Relaxed structures from a DFT study of Co on Cu's site at the 1/2⟨110⟩ 60° dislocation in Cu (Fm-3m)

They can include metastable forms and reference structures, such as a clean host or a free molecule. Learned potentials proposed many of the starting structures, and made any amorphous part.

The defect in the dipole's cell (CoCu629, net moment 1.3 μB), relaxed in PBEsol with the first 423 atoms held:
630
Lattice="38.3183 0 -0.6299 1.134 24.7042 0.6525 0 0 7.559" pbc="T T T"
Cu 37.302 9.267 -0.253
Cu 34.447 11.239 -0.177
Cu 31.819 0.883 -0.057
Cu 25.798 4.902 -0.086
Cu 21.376 4.965 -0.121
Cu 16.905 5.121 -0.135
Cu 22.924 6.986 -0.073
Cu 27.272 6.958 -0.053
Cu 31.613 7.018 -0.056
Cu 18.603 7.118 -0.092
Cu 35.933 7.139 -0.117
Cu 33.022 9.123 -0.106
Cu 30.176 11.139 -0.064
Cu 36.321 1.027 0.007
Cu 33.232 2.956 -0.027
Cu 37.722 3.107 0.033
Cu 30.205 4.933 -0.049
Cu 34.618 5.036 -0.019
Cu 24.434 9.028 -0.037
Cu 28.729 9.04 -0.048
Cu 20.152 9.137 -0.045
Cu 1.882 7.311 0.271
Cu 34.638 21.572 0.59
Cu 36.044 23.65 0.636
Cu 2.519 1.179 0.718
Cu 0.779 5.183 0.729
Cu 37.773 19.651 0.664
Cu 39.147 21.733 0.676
Cu 3.948 3.23 0.837
Cu 36.519 17.538 0.844
Cu 7.054 1.239 0.867
Cu 38.01 13.446 0.908
Cu 11.574 1.232 0.953
Cu 8.514 3.272 1.002
Cu 5.376 5.264 1.049
Cu 36.582 11.314 0.997
Cu 35.155 15.408 1.004
Cu 13.071 3.241 1.051
Cu 19.151 5.034 1.129
Cu 14.624 5.216 1.125
Cu 9.965 5.306 1.124
Cu 38.073 7.225 1.056
Cu 35.164 9.186 1.094
Cu 33.741 13.292 1.095
Cu 34.068 0.947 1.237
Cu 31.001 2.902 1.207
Cu 23.59 4.921 1.154
Cu 28.002 4.907 1.194
Cu 32.408 4.977 1.225
Cu 20.756 7.04 1.176
Cu 25.098 6.959 1.198
Cu 29.444 6.98 1.209
Cu 33.777 7.071 1.185
Cu 16.478 7.215 1.163
Cu 8.213 7.37 1.197
Cu 12.332 7.409 1.169
Cu 26.582 9.021 1.222
Cu 22.288 9.067 1.22
Cu 30.876 9.075 1.191
Cu 18.027 9.23 1.212
Cu 13.807 9.441 1.219
Cu 9.595 9.493 1.25
Cu 32.311 11.181 1.15
Cu 35.471 3.026 1.258
Cu 36.843 5.107 1.274
Cu 5.38 9.435 1.33
Cu 6.79 11.538 1.327
Cu 15.279 11.455 1.26
Cu 11.032 11.574 1.276
Cu 8.23 13.638 1.325
Cu 12.496 13.624 1.302
Cu 9.696 15.72 1.333
Cu 13.987 15.659 1.337
Cu 6.839 17.767 1.347
Cu 3.883 19.775 1.335
Cu 2.234 23.81 1.326
Cu 4.005 7.338 1.35
Cu 2.533 11.462 1.442
Cu 3.964 13.57 1.393
Cu 1.111 15.571 1.445
Cu 5.401 15.675 1.358
Cu 2.503 17.683 1.365
Cu 11.186 17.778 1.36
Cu 8.288 19.837 1.367
Cu 12.703 19.811 1.406
Cu 5.296 21.849 1.355
Cu 9.753 21.882 1.421
Cu 6.732 23.905 1.412
Cu 1.119 9.351 1.524
Cu 14.21 21.822 1.469
Cu 11.227 23.913 1.505
Cu 0.26 1.11 1.93
Cu 35.528 19.575 1.856
Cu 36.899 21.653 1.904
Cu 33.785 23.576 1.852
Cu 38.3 23.733 1.927
Cu 1.669 3.186 1.986
Cu 38.663 17.619 2.031
Cu 4.785 1.219 2.052
Cu 9.318 1.248 2.18
Cu 13.827 1.177 2.232
Cu 6.231 3.251 2.2
Cu 3.078 5.236 2.17
Cu 38.716 11.397 2.162
Cu 37.29 15.494 2.156
Cu 34.39 17.446 2.242
Cu 15.343 3.156 2.32
Cu 10.794 3.279 2.294
Cu 37.302 9.267 2.267
Cu 34.447 11.239 2.343
Cu 35.876 13.363 2.262
Cu 25.798 4.902 2.434
Cu 21.376 4.965 2.399
Cu 16.905 5.121 2.384
Cu 7.662 5.286 2.365
Cu 12.299 5.29 2.387
Cu 22.924 6.986 2.447
Cu 18.603 7.118 2.427
Cu 35.933 7.139 2.403
Cu 14.389 7.326 2.424
Cu 10.282 7.41 2.438
Cu 33.022 9.123 2.414
Cu 31.819 0.883 2.463
Cu 36.321 1.027 2.526
Cu 33.232 2.956 2.492
Cu 30.205 4.933 2.47
Cu 34.618 5.036 2.501
Cu 27.272 6.958 2.466
Cu 31.613 7.018 2.463
Cu 6.117 7.343 2.503
Cu 24.434 9.028 2.483
Cu 28.729 9.04 2.472
Cu 20.152 9.137 2.475
Cu 15.915 9.339 2.473
Cu 7.49 9.461 2.54
Cu 11.7 9.499 2.49
Cu 30.176 11.139 2.456
Cu 17.398 11.351 2.517
Cu 13.156 11.537 2.525
Cu 37.722 3.107 2.552
Cu 4.665 11.505 2.634
Cu 8.911 11.566 2.556
Cu 6.098 13.609 2.611
Cu 10.362 13.648 2.569
Cu 14.627 13.561 2.56
Cu 7.548 15.706 2.6
Cu 11.843 15.705 2.593
Cu 4.669 17.732 2.61
Cu 13.359 17.744 2.632
Cu 9.011 17.784 2.611
Cu 1.675 19.72 2.579
Cu 6.086 19.815 2.609
Cu 10.493 19.836 2.647
Cu 3.066 21.799 2.589
Cu 7.524 21.876 2.647
Cu 4.482 23.87 2.623
Cu 3.256 9.406 2.669
Cu 1.828 13.517 2.715
Cu 3.254 15.63 2.651
Cu 11.98 21.866 2.709
Cu 8.982 23.918 2.724
Cu 1.882 7.311 2.79
Cu 13.468 23.881 2.791
Cu 34.638 21.572 3.11
Cu 2.519 1.179 3.238
Cu 0.779 5.183 3.249
Cu 37.773 19.651 3.183
Cu 39.147 21.733 3.195
Cu 36.044 23.65 3.156
Cu 7.054 1.239 3.387
Cu 3.948 3.23 3.357
Cu 38.01 13.446 3.427
Cu 36.519 17.538 3.364
Cu 11.574 1.232 3.472
Cu 8.514 3.272 3.521
Cu 36.582 11.314 3.517
Cu 35.155 15.408 3.524
Cu 13.071 3.241 3.571
Cu 19.151 5.034 3.649
Cu 14.624 5.216 3.644
Cu 5.376 5.264 3.569
Cu 9.965 5.306 3.644
Cu 38.073 7.225 3.576
Cu 35.164 9.186 3.614
Cu 33.741 13.292 3.615
Cu 31.001 2.902 3.727
Cu 23.59 4.921 3.674
Cu 28.002 4.907 3.713
Cu 32.408 4.977 3.744
Cu 20.756 7.04 3.696
Cu 25.098 6.959 3.718
Cu 29.444 6.98 3.729
Cu 33.777 7.071 3.705
Cu 16.478 7.215 3.683
Cu 8.213 7.37 3.717
Cu 12.332 7.409 3.689
Cu 26.582 9.021 3.741
Cu 22.288 9.067 3.739
Cu 30.876 9.075 3.711
Cu 18.027 9.23 3.732
Cu 13.807 9.441 3.739
Cu 32.311 11.181 3.669
Cu 34.068 0.947 3.757
Cu 35.471 3.026 3.777
Cu 36.843 5.107 3.793
Cu 5.38 9.435 3.849
Cu 9.595 9.493 3.769
Cu 6.79 11.538 3.847
Cu 15.279 11.455 3.779
Cu 11.032 11.574 3.796
Cu 8.23 13.638 3.844
Cu 12.496 13.624 3.822
Cu 2.234 23.81 3.846
Cu 4.005 7.338 3.87
Cu 3.964 13.57 3.913
Cu 5.401 15.675 3.878
Cu 9.696 15.72 3.853
Cu 13.987 15.659 3.857
Cu 2.503 17.683 3.885
Cu 6.839 17.767 3.866
Cu 11.186 17.778 3.88
Cu 3.883 19.775 3.854
Cu 8.288 19.837 3.887
Cu 12.703 19.811 3.925
Cu 5.296 21.849 3.875
Cu 9.753 21.882 3.941
Cu 6.732 23.905 3.932
Cu 1.119 9.351 4.043
Cu 2.533 11.462 3.961
Cu 1.111 15.571 3.965
Cu 14.21 21.822 3.989
Cu 11.227 23.913 4.024
Cu 0.26 1.11 4.449
Cu 35.528 19.575 4.376
Cu 36.899 21.653 4.424
Cu 33.785 23.576 4.372
Cu 38.3 23.733 4.447
Cu 1.669 3.186 4.505
Cu 38.663 17.619 4.55
Cu 4.785 1.219 4.571
Cu 9.318 1.248 4.7
Cu 6.231 3.251 4.719
Cu 3.078 5.236 4.69
Cu 38.716 11.397 4.681
Cu 37.29 15.494 4.676
Cu 13.827 1.177 4.751
Cu 15.343 3.156 4.84
Cu 10.794 3.279 4.814
Cu 37.302 9.267 4.786
Cu 35.876 13.363 4.781
Cu 34.39 17.446 4.762
Cu 21.376 4.965 4.919
Cu 16.905 5.121 4.904
Cu 7.662 5.286 4.885
Cu 12.299 5.29 4.907
Cu 18.603 7.118 4.947
Cu 35.933 7.139 4.922
Cu 14.389 7.326 4.943
Cu 33.022 9.123 4.934
Cu 34.447 11.239 4.862
Cu 31.819 0.883 4.982
Cu 36.321 1.027 5.046
Cu 33.232 2.956 5.012
Cu 25.798 4.902 4.953
Cu 30.205 4.933 4.99
Cu 34.618 5.036 5.02
Cu 22.924 6.986 4.966
Cu 27.272 6.958 4.986
Cu 31.613 7.018 4.983
Cu 6.117 7.343 5.022
Cu 10.282 7.41 4.958
Cu 24.434 9.028 5.003
Cu 28.729 9.04 4.992
Cu 20.152 9.137 4.994
Cu 15.915 9.339 4.992
Cu 11.7 9.499 5.01
Cu 30.176 11.139 4.975
Cu 17.398 11.351 5.037
Cu 13.156 11.537 5.045
Cu 37.722 3.107 5.072
Cu 7.49 9.461 5.06
Cu 8.911 11.566 5.076
Cu 6.098 13.609 5.131
Cu 10.362 13.648 5.089
Cu 14.627 13.561 5.08
Cu 7.548 15.706 5.12
Cu 11.843 15.705 5.113
Cu 4.669 17.732 5.129
Cu 9.011 17.784 5.13
Cu 1.675 19.72 5.099
Cu 6.086 19.815 5.129
Cu 3.066 21.799 5.109
Cu 4.482 23.87 5.142
Cu 3.256 9.406 5.188
Cu 4.665 11.505 5.153
Cu 1.828 13.517 5.234
Cu 3.254 15.63 5.17
Cu 13.359 17.744 5.151
Cu 10.493 19.836 5.167
Cu 7.524 21.876 5.167
Cu 11.98 21.866 5.229
Cu 8.982 23.918 5.244
Cu 1.882 7.311 5.31
Cu 13.468 23.881 5.311
Cu 34.638 21.571 5.63
Cu 37.773 19.651 5.703
Cu 39.147 21.733 5.715
Cu 36.044 23.65 5.675
Cu 2.519 1.179 5.758
Cu 0.779 5.183 5.768
Cu 7.054 1.239 5.907
Cu 3.948 3.23 5.877
Cu 38.01 13.446 5.947
Cu 36.519 17.538 5.883
Cu 11.574 1.232 5.992
Cu 8.514 3.272 6.041
Cu 36.582 11.314 6.036
Cu 35.155 15.408 6.043
Cu 13.071 3.241 6.09
Cu 5.376 5.264 6.088
Cu 38.073 7.225 6.096
Cu 35.164 9.186 6.133
Cu 33.741 13.292 6.134
Cu 31.001 2.902 6.247
Cu 23.59 4.921 6.194
Cu 28.002 4.907 6.233
Cu 19.151 5.034 6.168
Cu 14.624 5.216 6.164
Cu 9.965 5.306 6.164
Cu 20.756 7.04 6.215
Cu 25.098 6.959 6.237
Cu 29.444 6.98 6.249
Cu 33.777 7.071 6.224
Cu 16.478 7.215 6.202
Cu 8.213 7.37 6.236
Cu 12.332 7.409 6.209
Cu 30.876 9.075 6.231
Cu 32.311 11.181 6.189
Cu 34.068 0.947 6.277
Cu 35.471 3.026 6.297
Cu 32.408 4.977 6.264
Cu 36.843 5.107 6.313
Cu 26.582 9.021 6.261
Cu 22.288 9.067 6.259
Cu 18.027 9.23 6.251
Cu 13.807 9.441 6.258
Cu 9.595 9.493 6.289
Cu 15.279 11.455 6.299
Cu 11.032 11.574 6.316
Cu 12.496 13.624 6.342
Cu 4.005 7.338 6.389
Cu 5.38 9.435 6.369
Cu 6.79 11.538 6.367
Cu 3.964 13.57 6.433
Cu 8.23 13.638 6.364
Cu 5.401 15.675 6.397
Cu 9.696 15.72 6.373
Cu 13.987 15.659 6.377
Cu 2.503 17.683 6.404
Cu 6.839 17.767 6.386
Cu 11.186 17.778 6.4
Cu 3.883 19.775 6.374
Cu 8.288 19.837 6.406
Cu 12.703 19.811 6.445
Cu 5.296 21.849 6.395
Cu 2.234 23.81 6.365
Cu 2.533 11.462 6.481
Cu 1.111 15.571 6.484
Cu 14.21 21.822 6.509
Cu 9.753 21.882 6.461
Cu 6.732 23.905 6.452
Cu 11.227 23.913 6.544
Cu 1.119 9.351 6.563
Cu 35.528 19.575 6.895
Cu 36.899 21.653 6.944
Cu 33.785 23.576 6.892
Cu 0.26 1.11 6.969
Cu 1.669 3.186 7.025
Cu 38.3 23.733 6.966
Cu 4.785 1.219 7.091
Cu 38.663 17.619 7.07
Cu 9.318 1.248 7.22
Cu 6.231 3.251 7.239
Cu 3.078 5.236 7.209
Cu 38.716 11.397 7.201
Cu 37.29 15.494 7.196
Cu 13.827 1.177 7.271
Cu 10.794 3.279 7.334
Cu 35.876 13.363 7.301
Cu 34.39 17.446 7.281
Cu 15.343 3.156 7.359
Cu 7.662 5.286 7.405
Cu 12.299 5.29 7.426
Cu 6.117 7.343 7.542
Cu 14.389 7.326 7.463
Cu 10.282 7.41 7.478
Cu 15.915 9.339 7.512
Cu 11.7 9.499 7.53
Cu 7.49 9.461 7.58
Cu 17.398 11.351 7.556
Cu 13.156 11.537 7.565
Cu 8.911 11.566 7.595
Cu 10.362 13.648 7.61
Cu 14.627 13.561 7.599
Cu 7.548 15.706 7.64
Cu 11.843 15.705 7.633
Cu 4.669 17.732 7.649
Cu 1.675 19.72 7.619
Cu 6.086 19.815 7.648
Cu 3.066 21.799 7.628
Cu 3.256 9.406 7.708
Cu 4.665 11.505 7.673
Cu 6.098 13.609 7.651
Cu 3.254 15.63 7.69
Cu 13.359 17.744 7.671
Cu 9.011 17.784 7.651
Cu 10.493 19.836 7.686
Cu 7.524 21.876 7.688
Cu 11.98 21.866 7.75
Cu 4.482 23.87 7.662
Cu 1.828 13.517 7.754
Cu 8.982 23.918 7.763
Cu 13.468 23.881 7.83
Cu 18.339 0.991 -0.264
Cu 22.832 0.849 -0.231
Cu 27.319 0.822 -0.157
Cu 19.852 2.969 -0.184
Cu 24.317 2.868 -0.147
Cu 28.773 2.869 -0.083
Cu 31.608 13.244 -0.091
Cu 25.911 11.092 -0.016
Cu 21.646 11.162 -0.004
Cu 23.116 13.192 0.029
Cu 27.36 13.179 -0.005
Cu 28.777 15.287 0.008
Cu 30.15 17.401 0.037
Cu 24.567 15.243 0.063
Cu 20.357 15.379 0.083
Cu 25.972 17.342 0.117
Cu 21.878 17.399 0.132
Co 24.011 19.434 0.167
Cu 28.641 19.458 0.2
Cu 25.499 21.449 0.265
Cu 22.477 23.545 0.327
Cu 33.238 19.514 0.435
Cu 30.074 21.492 0.377
Cu 26.983 23.488 0.385
Cu 31.52 23.527 0.524
Cu 20.59 0.905 1.01
Cu 16.084 1.088 0.985
Cu 25.073 0.822 1.059
Cu 22.087 2.905 1.09
Cu 26.544 2.856 1.143
Cu 17.604 3.057 1.067
Cu 29.569 0.841 1.156
Cu 28.044 11.108 1.226
Cu 29.481 13.21 1.22
Cu 30.89 15.312 1.212
Cu 32.264 17.404 1.169
Cu 23.778 11.108 1.253
Cu 19.519 11.247 1.256
Cu 25.239 13.167 1.276
Cu 20.992 13.264 1.295
Cu 16.753 13.47 1.3
Cu 22.462 15.283 1.336
Cu 26.672 15.254 1.301
Cu 18.244 15.485 1.344
Cu 23.928 17.334 1.386
Cu 28.049 17.378 1.353
Cu 19.793 17.499 1.392
Cu 15.526 17.684 1.383
Cu 26.326 19.436 1.429
Cu 21.713 19.505 1.426
Cu 17.151 19.686 1.428
Cu 30.933 19.482 1.531
Cu 23.243 21.478 1.499
Cu 18.703 21.657 1.489
Cu 15.713 23.815 1.548
Cu 27.79 21.469 1.564
Cu 24.729 23.5 1.608
Cu 20.222 23.627 1.572
Cu 32.36 21.516 1.749
Cu 29.249 23.504 1.705
Cu 22.832 0.848 2.288
Cu 18.34 0.99 2.256
Cu 19.851 2.971 2.335
Cu 27.319 0.822 2.363
Cu 24.317 2.868 2.372
Cu 28.772 2.867 2.437
Cu 31.608 13.244 2.429
Cu 33.018 15.345 2.383
Cu 25.911 11.092 2.503
Cu 21.646 11.161 2.515
Cu 23.116 13.191 2.55
Cu 27.36 13.18 2.515
Cu 28.777 15.287 2.527
Cu 18.873 13.365 2.558
Cu 24.567 15.239 2.584
Cu 20.355 15.377 2.602
Cu 16.122 15.583 2.602
Cu 25.976 17.339 2.637
Cu 30.15 17.401 2.557
Cu 21.873 17.391 2.65
Cu 17.675 17.601 2.651
Cu 24.02 19.442 2.678
Cu 28.64 19.459 2.718
Cu 19.407 19.596 2.689
Cu 14.92 19.761 2.68
Cu 16.451 21.75 2.741
Cu 25.513 21.459 2.786
Cu 20.967 21.56 2.755
Cu 22.478 23.544 2.846
Cu 17.965 23.725 2.82
Cu 30.075 21.493 2.896
Cu 26.985 23.491 2.905
Cu 33.238 19.515 2.955
Cu 31.521 23.528 3.043
Cu 20.589 0.907 3.529
Cu 16.084 1.088 3.505
Cu 25.074 0.824 3.578
Cu 22.088 2.904 3.61
Cu 17.605 3.057 3.586
Cu 29.57 0.841 3.676
Cu 26.544 2.858 3.663
Cu 28.044 11.107 3.746
Cu 29.481 13.21 3.74
Cu 30.89 15.312 3.732
Cu 32.265 17.404 3.689
Cu 23.778 11.107 3.772
Cu 19.519 11.247 3.776
Cu 25.24 13.164 3.797
Cu 20.993 13.264 3.815
Cu 16.753 13.47 3.82
Cu 26.671 15.256 3.821
Cu 22.462 15.283 3.856
Cu 18.244 15.486 3.864
Cu 23.924 17.329 3.906
Cu 28.049 17.379 3.873
Cu 19.794 17.5 3.913
Cu 15.525 17.684 3.902
Cu 21.692 19.502 3.948
Cu 17.151 19.686 3.948
Cu 26.344 19.438 3.955
Cu 23.238 21.482 4.025
Cu 18.702 21.658 4.009
Cu 30.931 19.482 4.05
Cu 27.792 21.472 4.084
Cu 24.729 23.5 4.127
Cu 20.222 23.627 4.092
Cu 15.713 23.815 4.068
Cu 29.252 23.505 4.224
Cu 32.36 21.516 4.269
Cu 22.833 0.847 4.808
Cu 18.34 0.991 4.776
Cu 27.319 0.823 4.883
Cu 24.317 2.868 4.892
Cu 19.852 2.97 4.856
Cu 31.608 13.244 4.948
Cu 33.018 15.345 4.902
Cu 28.773 2.868 4.956
Cu 25.912 11.092 5.024
Cu 21.646 11.161 5.035
Cu 27.36 13.181 5.034
Cu 28.777 15.287 5.047
Cu 23.116 13.191 5.068
Cu 18.873 13.365 5.078
Cu 24.567 15.241 5.103
Cu 20.355 15.377 5.123
Cu 16.122 15.583 5.122
Cu 30.15 17.401 5.076
Cu 25.976 17.338 5.155
Cu 21.873 17.391 5.172
Cu 17.675 17.601 5.169
Cu 24.018 19.442 5.217
Cu 28.639 19.459 5.241
Cu 19.407 19.596 5.212
Cu 14.92 19.761 5.2
Cu 25.512 21.459 5.304
Cu 20.967 21.56 5.276
Cu 16.451 21.75 5.262
Cu 17.965 23.724 5.34
Cu 30.073 21.492 5.416
Cu 22.477 23.545 5.365
Cu 26.985 23.491 5.425
Cu 33.237 19.514 5.474
Cu 31.521 23.527 5.564
Cu 20.589 0.905 6.049
Cu 16.084 1.089 6.024
Cu 25.073 0.822 6.098
Cu 22.088 2.905 6.129
Cu 17.604 3.058 6.106
Cu 29.569 0.84 6.196
Cu 26.544 2.856 6.182
Cu 32.264 17.404 6.208
Cu 23.778 11.108 6.292
Cu 28.044 11.108 6.265
Cu 19.519 11.247 6.296
Cu 25.239 13.167 6.316
Cu 29.481 13.21 6.26
Cu 20.993 13.264 6.335
Cu 16.753 13.47 6.339
Cu 26.672 15.254 6.342
Cu 30.89 15.312 6.251
Cu 22.462 15.283 6.375
Cu 18.244 15.485 6.384
Cu 23.927 17.334 6.428
Cu 28.049 17.378 6.394
Cu 19.793 17.499 6.433
Cu 15.526 17.684 6.421
Cu 26.325 19.438 6.48
Cu 21.712 19.506 6.471
Cu 17.151 19.686 6.468
Cu 18.703 21.657 6.529
Cu 30.932 19.482 6.57
Cu 23.243 21.479 6.55
Cu 27.788 21.469 6.605
Cu 24.729 23.499 6.647
Cu 20.222 23.627 6.611
Cu 15.713 23.815 6.588
Cu 29.249 23.503 6.744
Cu 32.359 21.516 6.788
Cu 33.018 15.345 7.422
Cu 18.873 13.365 7.598
Cu 16.122 15.583 7.642
Cu 17.674 17.601 7.689
Cu 19.41 19.595 7.73
Cu 14.92 19.76 7.719
Cu 20.967 21.561 7.795
Cu 16.45 21.75 7.781
Cu 17.965 23.725 7.86
